Relaxed point defects in AgMg2GaTe4 (I-42m)

Each is one defect in a periodic cell, named by the atoms that it adds and removes. Nearby atoms may have rearranged, and its site needn't be the most stable one. Unless it was free, the lattice is the bulk crystal's, which may come from another functional.

One interstitial H atom (Ag6Ga6HMg12Te24, charge +1), loosely relaxed in r2SCAN+rVV10:
49
Lattice="3.2016 -9.6048 -6.1992 3.2016 9.6048 -6.1992 9.6048 -3.2016 6.1992" pbc="T T T"
Mg 6.419 -3.219 -9.335
Te 7.725 1.329 -7.93
Te 4.848 -1.555 -7.754
Te 7.933 -4.884 -7.737
Te 11.274 -1.559 -7.725
Te 4.86 4.885 -7.729
H 8.708 2.326 -6.89
Ga 6.398 -6.4 -6.245
Ag 9.595 -3.232 -6.236
Ga 6.275 -0.106 -6.127
Te 14.322 -1.534 -4.758
Te 4.86 7.923 -4.756
Te 7.944 -7.893 -4.735
Te 11.295 -4.863 -4.737
Te 4.906 -4.847 -4.742
Te 7.948 -1.529 -4.737
Te 4.853 1.546 -4.718
Te 11.282 1.488 -4.733
Te 7.883 4.884 -4.726
Mg 3.116 -6.282 -3.25
Mg 6.517 -9.691 -3.242
Mg 9.648 -6.403 -3.146
Mg 6.397 -3.171 -3.123
Mg 12.792 -3.181 -3.134
Mg 3.183 0.001 -3.119
Mg 9.585 0.011 -3.104
Mg 6.41 3.177 -3.099
Te 8.151 -4.664 -1.593
Te 11.139 -8.081 -1.538
Te 4.739 -1.648 -1.525
Te 11.155 -1.637 -1.533
Te 1.669 1.679 -1.528
Te 8.082 1.676 -1.509
Te 11.133 4.723 -1.543
Ga 9.612 -9.613 -0.075
Ga 3.198 -3.178 -0.07
Ag 12.786 -6.415 -0.022
Ga 9.646 -3.158 -0.029
Ag 6.408 0.011 -0.01
Ag 12.795 0.032 -0.018
Ga 9.618 3.209 -0.024
Ag 6.718 -6.076 0.259
Te 11.136 -4.723 1.461
Te 8.079 -1.678 1.466
Te 11.13 1.684 1.48
Mg 9.601 -6.394 3.052
Mg 6.413 -3.211 3.059
Mg 9.606 -0.004 3.061
Ag 9.599 -3.199 6.137

One interstitial H atom (Ag6Ga6HMg12Te24, charge -1), relaxed in r2SCAN+rVV10:
49
Lattice="3.2016 -9.6048 -6.1992 3.2016 9.6048 -6.1992 9.6048 -3.2016 6.1992" pbc="T T T"
Mg 9.537 -0.081 -9.306
Mg 6.261 -3.199 -9.205
Te 7.924 -4.965 -7.791
Te 7.975 1.588 -7.768
Te 4.866 4.878 -7.776
Te 11.266 -1.57 -7.734
Te 5.033 -1.391 -7.645
Ag 9.581 -3.295 -6.316
Ga 6.391 -6.427 -6.248
Ga 12.776 -0.044 -6.197
Ga 6.362 6.375 -6.206
Ga 7.045 0.697 -5.487
Te 4.81 -4.891 -4.799
Te 7.917 4.833 -4.753
Te 7.856 -7.969 -4.685
Te 11.24 -4.901 -4.723
Te 7.941 -1.64 -4.731
Te 14.268 -1.589 -4.693
Te 4.69 1.549 -4.733
Te 11.227 1.507 -4.746
Te 4.807 7.845 -4.694
H 7.923 1.621 -4.486
Mg 3.172 -6.432 -3.166
Mg 6.32 -3.231 -3.16
Mg 6.431 3.039 -3.193
Mg 9.585 -6.453 -3.134
Mg 3.142 -0.068 -3.131
Mg 9.501 -0.009 -3.143
Mg 9.575 6.335 -3.121
Mg 12.846 -3.371 -3.03
Te 8.119 -4.669 -1.597
Te 11.137 -1.672 -1.587
Te 11.096 -8.115 -1.507
Te 4.697 -1.699 -1.505
Te 1.63 1.611 -1.506
Te 11.093 4.666 -1.508
Te 8.02 1.598 -1.409
Ag 12.886 -6.328 -0.265
Ag 6.485 -6.329 -0.14
Ga 9.642 -3.17 -0.054
Ag 12.737 0.063 -0.123
Ga 9.565 3.15 0.026
Ag 12.76 6.357 0.01
Ag 6.335 -0.063 0.082
Te 11.12 -4.788 1.408
Te 8.068 -1.738 1.502
Te 11.105 1.63 1.503
Mg 9.565 -6.413 3.031
Mg 9.572 -0.04 3.099

One interstitial H atom (Ag6Ga6HMg12Te24, atomic moments summing to 0.5 μB), loosely relaxed in r2SCAN+rVV10:
49
Lattice="3.2016 -9.6048 -6.1992 3.2016 9.6048 -6.1992 9.6048 -3.2016 6.1992" pbc="T T T"
Mg 6.381 -3.166 -9.302
Te 7.749 1.341 -8.1
Te 7.912 -4.865 -7.738
Te 4.824 -1.559 -7.713
Te 11.278 -1.548 -7.738
Te 4.883 4.888 -7.735
H 8.58 2.211 -6.81
Ag 9.592 -3.22 -6.251
Ga 6.388 -6.392 -6.246
Ga 6.35 -0.016 -6.161
Te 7.993 -7.882 -4.784
Te 4.916 -4.805 -4.764
Te 11.303 -4.848 -4.753
Te 7.988 -1.555 -4.701
Te 14.329 -1.515 -4.732
Te 11.298 1.469 -4.717
Te 4.811 1.589 -4.673
Te 7.877 4.89 -4.714
Te 4.881 7.938 -4.718
Mg 6.549 -9.635 -3.246
Mg 9.647 -6.379 -3.153
Mg 3.166 -6.264 -3.249
Mg 6.446 -3.178 -3.124
Mg 12.833 -3.214 -3.114
Mg 3.183 0.033 -3.112
Mg 9.601 -0.027 -3.102
Mg 6.381 3.185 -3.095
Te 11.127 -8.081 -1.551
Te 4.74 -1.661 -1.562
Te 8.126 -4.714 -1.541
Te 11.173 -1.664 -1.525
Te 1.633 1.675 -1.507
Te 8.091 1.671 -1.533
Te 11.131 4.717 -1.54
Ga 9.617 -9.624 -0.071
Ga 3.2 -3.159 -0.059
Ag 12.76 -6.405 -0.027
Ga 9.643 -3.177 -0.028
Ag 6.419 -0.015 -0.05
Ag 12.806 0.042 -0.04
Ga 9.608 3.201 -0.024
Ag 12.782 6.39 -0.02
Ag 6.613 -6.2 0.213
Te 11.128 -4.717 1.49
Te 8.086 -1.68 1.47
Te 11.142 1.696 1.471
Mg 9.6 -6.407 3.06
Mg 6.409 -3.216 3.059
Mg 9.614 0.009 3.055

One interstitial S atom (Ag6Ga6Mg12STe24, charge -2), loosely relaxed in r2SCAN+rVV10:
49
Lattice="3.2016 -9.6048 -6.1992 3.2016 9.6048 -6.1992 9.6048 -3.2016 6.1992" pbc="T T T"
Mg 6.386 -3.143 -9.472
Mg 6.451 3.167 -9.171
Te 7.817 -4.771 -7.78
Te 4.971 -1.482 -7.734
Te 8.12 1.467 -7.711
Te 4.86 4.874 -7.605
Te 11.151 -1.68 -7.221
Ga 6.025 -6.172 -6.385
Ga 6.502 0.038 -6.199
Ag 3.39 -3.014 -6.111
Ga 12.843 0.02 -6.06
Ag 9.42 -3.443 -5.903
Te 7.525 -7.747 -5.104
Te 4.933 1.58 -4.707
Te 4.973 8.063 -4.677
Te 11.198 -5.125 -4.57
Te 4.8 -4.754 -4.551
Te 14.429 -1.556 -4.627
Te 7.878 -1.522 -4.563
Te 11.282 1.567 -4.562
Te 8.023 5.024 -4.612
S 9.548 -9.663 -3.56
Mg 9.562 -7.11 -3.255
Mg 12.832 -3.311 -3.216
Mg 6.934 -9.657 -3.121
Mg 6.417 3.313 -3.093
Mg 9.632 -0.037 -3.008
Mg 3.215 0.158 -3.01
Mg 12.802 3.276 -2.991
Mg 6.493 -3.282 -2.921
Te 1.4 1.883 -1.784
Te 8.271 -5.044 -1.698
Te 11.255 -1.792 -1.575
Te 11.043 4.901 -1.567
Te 4.729 -1.657 -1.491
Te 8.054 1.702 -1.514
Te 11.268 -7.961 -1.165
Ga 9.847 -3.564 -0.172
Ag 0.089 0.053 -0.104
Ga 9.607 3.274 -0.059
Ag 6.441 -6.315 0.028
Ag 6.4 0.041 0.035
Ga 3.216 -3.164 0.051
Ag 12.71 -0.003 0.055
Te 8.264 -2.033 1.053
Te 10.976 1.652 1.51
Te 11.288 -4.768 1.647
Mg 8.944 0.011 2.88
Mg 6.381 -2.632 3.058

One interstitial S atom (Ag6Ga6Mg12STe24), relaxed in r2SCAN+rVV10:
49
Lattice="3.2016 -9.6048 -6.1992 3.2016 9.6048 -6.1992 9.6048 -3.2016 6.1992" pbc="T T T"
Mg 6.219 -3.378 -9.338
Mg 9.507 -0.041 -9.298
Te 4.963 4.967 -7.867
Te 4.861 -1.554 -7.673
Te 11.251 -1.505 -7.713
Te 7.884 1.518 -7.672
Te 7.918 -4.811 -7.599
Ag 3.563 2.859 -6.876
Ag 9.411 -2.928 -6.198
Ga 6.339 0.006 -6.183
Ga 12.78 0.01 -6.202
Ag 9.543 3.223 -6.201
Ga 6.356 6.425 -6.168
Ga 6.415 -6.388 -6.145
Ag 15.918 -3.264 -6.071
Te 4.87 -4.85 -4.682
Te 10.99 -4.67 -4.73
Te 14.254 -1.531 -4.662
Te 4.814 1.549 -4.68
Te 11.243 1.551 -4.722
Te 7.891 4.895 -4.685
Te 7.885 -7.926 -4.602
Te 7.817 -1.418 -4.575
Te 4.759 7.822 -4.627
Mg 3.226 -6.444 -3.158
Mg 12.785 -3.311 -3.134
Mg 9.594 0.085 -3.07
Mg 12.73 3.24 -3.122
Mg 6.326 3.273 -3.06
Mg 9.602 -6.398 -3.044
Mg 6.342 -3.196 -3.022
Mg 3.123 0.052 -3.018
Te 11.047 -1.776 -1.633
Te 11.146 -8.103 -1.48
Te 8.044 -4.719 -1.456
Te 8.008 1.707 -1.473
Te 11.068 4.751 -1.485
Te 4.688 -1.628 -1.44
Te 1.615 1.617 -1.302
Ag 12.754 -6.382 0.033
Ga 9.561 -3.168 0.035
Ga 9.319 3.443 -0.043
Ag 6.343 0.051 0.061
Te 11.099 -4.68 1.529
Te 8.091 -1.585 1.525
Te 11.894 0.786 1.535
S 10.208 2.615 1.905
Mg 6.395 -3.151 3.071
Mg 9.733 0.004 3.134

One interstitial S atom (Ag6Ga6Mg12STe24, charge +2), relaxed in r2SCAN+rVV10:
49
Lattice="3.2016 -9.6048 -6.1992 3.2016 9.6048 -6.1992 9.6048 -3.2016 6.1992" pbc="T T T"
Mg 6.422 -3.286 -9.319
Mg 9.353 0.099 -9.278
Mg 5.998 2.937 -9.187
S 7.336 1.085 -8.116
Te 7.937 -4.932 -7.674
Te 11.115 -1.427 -7.739
Te 4.822 4.89 -7.697
Te 4.852 -1.699 -7.626
Ga 6.546 -6.599 -6.228
Ag 9.647 -3.256 -6.243
Ga 12.733 -0.06 -6.224
Ga 6.313 -0.025 -6.232
Ag 3.156 -3.257 -6.073
Te 14.17 -1.706 -4.776
Te 7.976 -1.468 -4.829
Te 4.877 1.568 -4.773
Te 7.981 -8.128 -4.693
Te 11.212 -4.961 -4.704
Te 11.272 1.504 -4.696
Te 4.847 7.881 -4.717
Te 7.862 4.918 -4.618
Te 4.949 -5.18 -4.516
Mg 6.449 -3.068 -3.186
Mg 9.659 -6.578 -3.098
Mg 12.744 -3.38 -3.053
Mg 3.274 0.009 -3.106
Mg 9.58 -0.013 -3.086
Mg 6.407 3.132 -3.066
Mg 12.745 3.223 -3.062
Mg 9.515 6.477 -3.025
Te 5.697 -6.333 -1.901
Te 8.283 -4.567 -1.637
Te 4.753 -1.719 -1.521
Te 11.166 -1.685 -1.519
Te 1.695 1.589 -1.476
Te 8.074 1.623 -1.492
Te 11.041 4.732 -1.51
Te 11.194 -8.161 -1.386
Ga 3.193 -3.205 -0.029
Ag 6.462 -0.099 -0.045
Ag 12.747 0.041 -0.011
Ga 9.577 3.169 0.005
Ag 12.795 6.323 -0.033
Ga 9.702 -3.078 0.131
Ag 6.944 -5.805 0.581
Te 11.095 1.654 1.515
Te 11.13 -4.726 1.572
Te 8.069 -1.679 1.576
Mg 9.658 -0.035 3.15

One interstitial S atom (Ag6Ga6Mg12STe24, charge -1, atomic moments summing to 0.7 μB), relaxed in r2SCAN+rVV10:
49
Lattice="3.2016 -9.6048 -6.1992 3.2016 9.6048 -6.1992 9.6048 -3.2016 6.1992" pbc="T T T"
Mg 6.383 -3.128 -9.479
Mg 6.461 3.155 -9.183
Te 7.858 -4.774 -7.826
Te 4.958 -1.506 -7.716
Te 8.12 1.479 -7.699
Te 4.889 4.896 -7.64
Te 11.156 -1.675 -7.209
Ga 6.104 -6.225 -6.505
Ga 6.499 0.03 -6.214
Ag 3.39 -3.031 -6.047
Ga 12.826 0.005 -6
Ag 9.421 -3.453 -5.914
Te 7.579 -7.753 -5.067
Te 4.941 1.582 -4.735
Te 4.982 8.07 -4.679
Te 11.2 -5.118 -4.572
Te 4.862 -4.868 -4.621
Te 14.427 -1.573 -4.613
Te 7.882 -1.525 -4.593
Te 8.034 5.034 -4.617
Te 11.27 1.579 -4.549
S 9.551 -9.624 -3.514
Mg 9.587 -7.027 -3.192
Mg 12.832 -3.321 -3.196
Mg 6.872 -9.657 -3.073
Mg 3.219 0.124 -3.093
Mg 6.447 3.286 -3.121
Mg 6.457 -3.281 -3.005
Mg 9.603 -0.018 -3.025
Mg 12.798 3.289 -2.995
Te 1.425 1.823 -1.797
Te 8.212 -5.001 -1.698
Te 11.254 -1.744 -1.596
Te 11.036 4.883 -1.551
Te 4.735 -1.653 -1.517
Te 8.015 1.667 -1.479
Te 11.251 -7.974 -1.11
Ga 9.796 -3.48 -0.264
Ag 0.077 0.046 -0.091
Ga 9.593 3.252 -0.054
Ag 6.44 -6.318 0.05
Ga 3.222 -3.159 0.047
Ag 12.745 0.024 0.035
Ag 6.346 -0.015 0.164
Te 8.254 -1.972 1.115
Te 10.995 1.652 1.5
Te 11.195 -4.721 1.578
Mg 9.021 0.064 2.934
Mg 6.373 -2.686 3.11

One interstitial S atom (Ag6Ga6Mg12STe24, charge +1, atomic moments summing to 0.6 μB), relaxed in r2SCAN+rVV10:
49
Lattice="3.2016 -9.6048 -6.1992 3.2016 9.6048 -6.1992 9.6048 -3.2016 6.1992" pbc="T T T"
Mg 6.181 -3.181 -9.41
Mg 9.542 -0.012 -9.299
Te 4.983 4.982 -7.826
Te 7.778 -4.809 -7.681
Te 4.786 -1.502 -7.685
Te 11.23 -1.51 -7.689
Te 7.91 1.545 -7.684
Ag 3.648 2.787 -6.944
Ga 6.388 -0.019 -6.257
Ag 9.458 -3.087 -6.232
Ga 12.751 0.019 -6.18
Ag 9.543 3.24 -6.169
Ga 6.315 -6.393 -6.146
Ag 15.932 -3.189 -6.113
Ga 6.397 6.438 -6.134
Te 7.857 -7.906 -4.662
Te 4.823 -4.828 -4.679
Te 11.044 -4.788 -4.718
Te 7.831 -1.494 -4.66
Te 14.235 -1.524 -4.658
Te 11.223 1.556 -4.694
Te 4.789 7.904 -4.672
Te 4.899 1.49 -4.635
Te 2.637 3.854 -4.613
Te 7.91 4.911 -4.639
Mg 3.208 -6.442 -3.153
Mg 12.707 -3.231 -3.129
Mg 9.531 0.073 -3.115
Mg 12.735 3.228 -3.107
Mg 9.513 -6.402 -3.026
Mg 6.32 -3.182 -3.034
Mg 3.094 0.06 -3.002
Mg 6.357 3.283 -3.025
Te 10.998 -1.71 -1.561
Te 11.081 -8.077 -1.472
Te 8.016 -4.685 -1.443
Te 4.677 -1.617 -1.447
Te 1.535 1.703 -1.394
Te 8.002 1.681 -1.443
Te 11.096 4.723 -1.433
Ag 12.725 -6.382 0.022
Ga 9.398 3.348 -0.017
Ga 9.531 -3.177 0.083
Ag 6.338 0.015 0.078
Te 11.091 -4.683 1.542
Te 8.085 -1.579 1.566
S 10.37 2.398 1.92
Mg 9.675 0.165 3.048
Mg 6.413 -3.152 3.142

One interstitial Na atom (Ag6Ga6Mg12NaTe24, charge -1), relaxed in r2SCAN+rVV10:
49
Lattice="3.2016 -9.6048 -6.1992 3.2016 9.6048 -6.1992 9.6048 -3.2016 6.1992" pbc="T T T"
Ag 6.338 -0.078 -12.22
Mg 9.606 -0.065 -9.28
Mg 6.397 3.174 -9.289
Mg 6.434 -3.387 -9.219
Te 4.947 -1.517 -7.802
Te 4.839 4.884 -7.754
Te 11.286 -1.604 -7.69
Te 7.942 1.507 -7.697
Te 8.042 -4.906 -7.585
Ag 3.362 -3.283 -6.365
Ga 12.795 -0.058 -6.2
Ga 6.381 -0.018 -6.204
Ga 6.344 6.39 -6.217
Ga 6.525 -6.415 -6.103
Ag 9.651 -3.191 -6.088
Ag 9.47 3.12 -6.015
Te 4.839 1.532 -4.765
Te 4.903 -4.904 -4.672
Te 7.907 -1.519 -4.704
Te 11.323 1.504 -4.698
Te 8.026 -7.943 -4.556
Te 14.275 -1.57 -4.635
Te 7.832 4.911 -4.649
Te 4.838 7.838 -4.624
Te 11.023 -4.833 -4.368
Mg 6.394 -3.177 -3.084
Mg 3.158 0.021 -3.15
Mg 9.521 0.073 -3.116
Mg 6.352 3.132 -3.099
Mg 12.686 -3.205 -3.009
Mg 9.405 -6.251 -2.731
Te 11.584 5.133 -2.027
Te 8.162 1.833 -1.574
Te 11.145 -8.15 -1.506
Te 4.646 -1.68 -1.543
Te 11.079 -1.554 -1.513
Te 7.85 -4.617 -1.226
Te 1.813 1.513 -1.227
Ag 6.348 0.107 -0.289
Ga 9.596 -3.071 0.015
Ag 12.78 0.055 -0.011
Ga 10.05 3.716 0.007
Te 11.295 -4.681 1.241
Te 8.072 -1.448 1.432
Na 8.133 1.761 1.446
Te 11.185 1.455 1.735
Mg 9.787 -6.336 2.868
Mg 6.437 -3.099 2.939
Mg 9.785 -0.25 3.34

One interstitial Na atom (Ag16Ga16Mg32NaTe64, charge +1), relaxed in r2SCAN+rVV10:
129
Lattice="0 -12.8064 -12.3984 -12.8064 0 -12.3984 12.8064 0 -12.3984" pbc="T T T"
Mg -3.19 -12.797 -34.088
Te 1.535 -11.273 -32.486
Ga -6.384 -12.802 -31.005
Ga 0.004 -12.803 -30.986
Ag -3.192 -9.602 -30.985
Ga -0.029 -6.409 -30.949
Te -1.522 -11.271 -29.494
Te 4.884 -11.265 -29.494
Te 1.539 -7.926 -29.492
Mg 3.204 -12.796 -27.891
Mg -6.369 -9.622 -27.93
Mg 0.01 -9.607 -27.889
Mg 6.409 -9.597 -27.88
Mg -3.189 -6.429 -27.904
Mg 3.21 -6.4 -27.881
Te -4.727 -11.14 -26.299
Te 1.682 -11.126 -26.287
Te 8.088 -11.12 -26.286
Te -1.663 -8.071 -26.283
Te 4.74 -8.067 -26.286
Te 1.688 -4.72 -26.287
Ag -6.388 -12.799 -24.764
Ag 0.006 -12.797 -24.782
Ag 6.41 -12.788 -24.778
Ga -3.193 -9.617 -24.821
Ga 3.211 -9.595 -24.795
Ag 0.016 -6.393 -24.778
Ag 6.411 -6.394 -24.773
Ga -3.165 -3.163 -24.775
Ag -0.007 -0.005 -24.733
Te -8.048 -11.09 -23.286
Te -1.674 -11.116 -23.296
Te 4.734 -11.123 -23.296
Te 11.141 -11.108 -23.282
Te -4.744 -8.082 -23.298
Te 1.684 -8.072 -23.298
Te 8.084 -8.069 -23.289
Na -7.899 -7.899 -23.275
Te -1.663 -4.722 -23.297
Te 4.737 -4.721 -23.29
Te 1.702 -1.661 -23.285
Mg -9.593 -12.791 -21.679
Mg 3.212 -12.794 -21.697
Mg -12.792 -9.597 -21.678
Mg 0.014 -9.594 -21.697
Mg 6.41 -9.601 -21.696
Mg -3.193 -6.387 -21.697
Mg 3.208 -6.397 -21.697
Mg -6.386 -3.193 -21.694
Mg 0.012 -3.187 -21.693
Mg -6.237 -9.734 -21.539
Te 1.537 -11.27 -20.099
Te 7.943 -11.27 -20.098
Te -7.914 -7.922 -20.125
Te -1.518 -7.915 -20.108
Te 4.883 -7.924 -20.101
Te 11.29 -7.92 -20.093
Te -4.858 -4.86 -20.097
Te 1.541 -4.859 -20.1
Te 7.942 -4.865 -20.093
Te -1.517 -1.519 -20.094
Te 4.894 -1.513 -20.096
Te -4.755 -11.353 -19.983
Ga 0.019 -12.789 -18.595
Ag -9.599 -9.598 -18.589
Ag 3.211 -9.593 -18.595
Ga -6.377 -6.378 -18.592
Ga 0.005 -6.378 -18.609
Ga 6.408 -6.395 -18.613
Ag -3.189 -3.185 -18.579
Ag 3.206 -3.181 -18.591
Ag 9.604 -3.201 -18.577
Ga 6.402 -0.023 -18.554
Ag -3.143 -9.55 -18.531
Ag -9.556 -3.147 -18.535
Te -1.506 -11.279 -17.078
Te 4.884 -11.275 -17.114
Te -4.875 -7.918 -17.09
Te 1.531 -7.919 -17.116
Te 7.934 -7.923 -17.112
Te -7.919 -4.877 -17.092
Te -1.523 -4.869 -17.101
Te 4.883 -4.865 -17.115
Te 11.269 -4.867 -17.07
Te -4.873 -1.524 -17.1
Te 1.536 -1.52 -17.094
Te 7.941 -1.535 -17.071
Mg -3.194 -12.795 -15.481
Mg -0.01 -9.564 -15.509
Mg -3.189 -6.391 -15.489
Mg 3.185 -6.365 -15.534
Mg -12.795 -3.197 -15.481
Mg -6.391 -3.194 -15.49
Mg -0.002 -3.19 -15.502
Mg 6.378 -3.185 -15.506
Mg -9.564 -0.012 -15.508
Mg -3.189 -0.004 -15.504
Te 8.156 -4.65 -13.965
Te 1.634 -11.173 -13.927
Te -1.661 -8.058 -13.876
Te 4.726 -8.079 -13.947
Te -4.724 -4.727 -13.893
Te 1.666 -4.729 -13.898
Te -8.056 -1.663 -13.878
Te -1.664 -1.665 -13.891
Te 4.733 -1.665 -13.882
Te 11.158 -1.65 -13.886
Ga 3.139 -9.666 -12.48
Ag 6.516 -6.264 -12.538
Ga -3.196 -9.59 -12.388
Ag 0.006 -6.389 -12.362
Ga -9.59 -3.195 -12.39
Ga -3.196 -3.196 -12.407
Ga 3.184 -3.191 -12.419
Te 1.716 -8.051 -10.885
Te -1.678 -4.719 -10.892
Te 4.714 -4.741 -10.888
Te -4.717 -1.676 -10.894
Te 1.684 -1.672 -10.896
Te 8.082 -1.661 -10.898
Mg -3.199 -6.397 -9.291
Mg -6.393 -3.199 -9.293
Mg -0.026 -3.167 -9.311
Mg -3.162 -0.026 -9.313
Mg 3.072 -6.249 -9.129
Te -1.52 -1.521 -7.671
Te 4.89 -1.521 -7.708
Te 1.448 -4.761 -7.583
Te 1.528 -1.509 -4.679

One interstitial Na atom (Ag16Ga16Mg32NaTe64, atomic moments summing to 0.6 μB), relaxed in r2SCAN+rVV10:
129
Lattice="0 -12.8064 -12.3984 -12.8064 0 -12.3984 12.8064 0 -12.3984" pbc="T T T"
Ag 0.023 -12.783 -37.067
Mg 0.002 -9.608 -34.08
Te 1.529 -11.279 -32.477
Ag -3.179 -9.602 -30.971
Ag 3.201 -9.606 -30.97
Ga -6.404 -12.753 -30.924
Te -1.521 -11.277 -29.476
Te 4.883 -11.272 -29.487
Te 1.531 -7.922 -29.491
Mg -9.608 -12.789 -27.858
Mg -3.196 -12.797 -27.872
Mg 3.21 -12.798 -27.878
Mg -6.361 -9.578 -27.879
Mg 0.013 -9.603 -27.886
Mg 6.409 -9.608 -27.876
Mg 3.201 -6.399 -27.88
Te -4.714 -11.111 -26.264
Te 1.681 -11.126 -26.277
Te 8.084 -11.14 -26.281
Te 4.737 -8.07 -26.291
Te -1.655 -8.047 -26.308
Te 1.672 -4.716 -26.292
Ag -6.399 -12.793 -24.766
Ag 0.009 -12.791 -24.762
Ag 6.414 -12.798 -24.752
Ga -9.624 -9.62 -24.772
Ga -3.175 -9.56 -24.805
Ga 3.211 -9.592 -24.786
Ga 9.604 -9.612 -24.777
Ag 0.006 -6.384 -24.771
Ag 6.406 -6.398 -24.774
Ga 3.198 -3.197 -24.783
Te -8.068 -11.118 -23.275
Te -1.674 -11.097 -23.289
Te 4.736 -11.113 -23.292
Te 1.691 -8.057 -23.302
Te 8.077 -8.076 -23.286
Te -4.688 -8.01 -23.279
Na -4.787 -4.783 -23.34
Te 4.73 -4.725 -23.289
Te 1.677 -1.698 -23.25
Te 11.103 -11.135 -23.246
Te -1.641 -4.784 -23.206
Mg -9.602 -12.798 -21.685
Mg -3.19 -12.793 -21.695
Mg 3.196 -12.766 -21.702
Mg -6.389 -9.568 -21.707
Mg 0.041 -9.598 -21.709
Mg 6.405 -9.599 -21.677
Mg -9.581 -6.402 -21.69
Mg 3.209 -6.397 -21.681
Mg 9.604 -6.402 -21.688
Mg 0.001 -3.239 -21.646
Mg -3.241 -0.001 -21.635
Mg -3 -6.52 -21.527
Te -4.879 -11.263 -20.115
Te 1.548 -11.249 -20.088
Te -7.924 -7.933 -20.08
Te 4.878 -7.926 -20.084
Te 11.281 -7.929 -20.093
Te -4.865 -4.874 -20.124
Te 1.558 -4.881 -20.052
Te 7.937 -4.866 -20.093
Te -1.519 -1.525 -20.076
Te 4.884 -1.514 -20.096
Te 7.917 -11.252 -20.047
Te -1.424 -8.035 -19.951
Ga -6.401 -12.789 -18.603
Ga 0.016 -12.781 -18.601
Ag 3.213 -9.588 -18.56
Ga -6.395 -6.403 -18.594
Ga 6.407 -6.393 -18.596
Ga 12.804 -6.405 -18.596
Ag -3.199 -3.201 -18.578
Ag 3.206 -3.168 -18.579
Ga 0.002 -0.001 -18.577
Ag -3.256 -9.627 -18.544
Ga 0.056 -6.391 -18.528
Ag -9.643 -3.267 -18.535
Te -1.497 -11.231 -17.119
Te -4.875 -7.915 -17.074
Te 7.94 -7.933 -17.121
Te -7.91 -4.88 -17.081
Te -1.517 -4.867 -17.073
Te 4.867 -4.859 -17.123
Te 11.292 -4.86 -17.107
Te -4.873 -1.521 -17.079
Te 1.533 -1.52 -17.074
Te 7.939 -1.502 -17.108
Te 4.876 -11.237 -17.033
Te 1.565 -7.923 -17.034
Mg -3.183 -12.747 -15.545
Mg 0.015 -9.606 -15.46
Mg -3.187 -6.399 -15.47
Mg 3.226 -6.356 -15.479
Mg 9.6 -6.403 -15.528
Mg -6.399 -3.191 -15.473
Mg 0.015 -3.194 -15.464
Mg 6.39 -3.192 -15.531
Te 8.04 -4.753 -13.999
Te 11.32 -1.48 -14.04
Te 1.661 -11.143 -13.851
Te -1.669 -8.079 -13.871
Te 4.68 -8.123 -13.924
Te -4.722 -4.723 -13.881
Te 1.694 -4.717 -13.854
Te -8.074 -1.664 -13.876
Te -1.665 -1.662 -13.873
Te 4.754 -1.657 -13.889
Ag 6.315 -6.453 -12.552
Ga 9.752 -3.034 -12.535
Ag 0.005 -6.399 -12.364
Ga -3.197 -3.193 -12.384
Ga 3.236 -3.176 -12.386
Te 1.68 -8.07 -10.874
Te -1.673 -4.72 -10.884
Te 4.784 -4.688 -10.856
Te -4.722 -1.666 -10.886
Te 1.692 -1.671 -10.882
Te 8.008 -1.639 -10.786
Mg -6.401 -3.197 -9.292
Mg 0.003 -3.193 -9.288
Mg 6.285 -3.01 -9.101
Te 1.528 -4.886 -7.708
Te -1.513 -1.506 -7.696
Te 4.758 -1.426 -7.544
Ag -3.195 -3.184 -6.193
Te 1.568 -1.49 -4.722
Mg 0.052 -3.176 -3.149

One interstitial Li atom (Ag6Ga6LiMg12Te24, charge -1), relaxed in r2SCAN+rVV10:
49
Lattice="3.2016 -9.6048 -6.1992 3.2016 9.6048 -6.1992 9.6048 -3.2016 6.1992" pbc="T T T"
Mg 6.392 -3.388 -9.25
Mg 9.59 -0.101 -9.287
Mg 6.363 3.137 -9.289
Te 4.947 -1.532 -7.77
Te 11.249 -1.649 -7.673
Te 7.943 1.492 -7.702
Te 4.832 4.872 -7.744
Te 7.996 -4.897 -7.586
Ag 3.33 -3.326 -6.38
Ga 12.774 -0.095 -6.201
Ga 6.399 -0.021 -6.185
Ga 6.353 6.398 -6.232
Ga 6.493 -6.425 -6.096
Ag 15.927 -3.291 -6.088
Ag 9.618 -3.241 -6.028
Ag 9.487 3.124 -6.045
Te 4.875 -4.914 -4.653
Te 4.882 1.549 -4.725
Te 11.314 1.489 -4.704
Te 7.832 4.905 -4.666
Te 4.811 7.829 -4.655
Te 8.001 -7.959 -4.562
Te 14.255 -1.624 -4.646
Te 7.923 -1.503 -4.648
Te 11.024 -4.955 -4.384
Mg 6.373 -3.175 -3.071
Mg 3.181 0.018 -3.145
Mg 12.668 -3.281 -3.024
Mg 9.535 0.105 -3.042
Mg 6.392 3.155 -3.039
Mg 9.376 -6.31 -2.74
Te 11.592 5.147 -2.134
Te 11.107 -8.176 -1.519
Te 4.69 -1.632 -1.5
Te 11.106 -1.583 -1.513
Te 8.261 1.942 -1.482
Te 1.792 1.53 -1.264
Te 7.871 -4.616 -1.236
Ag 6.417 0.214 -0.243
Ga 9.599 -3.067 0.032
Ag 12.765 0.042 0.041
Ga 10.159 3.863 0.06
Te 11.315 -4.68 1.24
Li 8.252 1.847 1.327
Te 8.068 -1.408 1.413
Te 11.094 1.491 1.693
Mg 9.805 -6.364 2.841
Mg 6.414 -3.069 2.904
Mg 9.748 -0.223 3.321
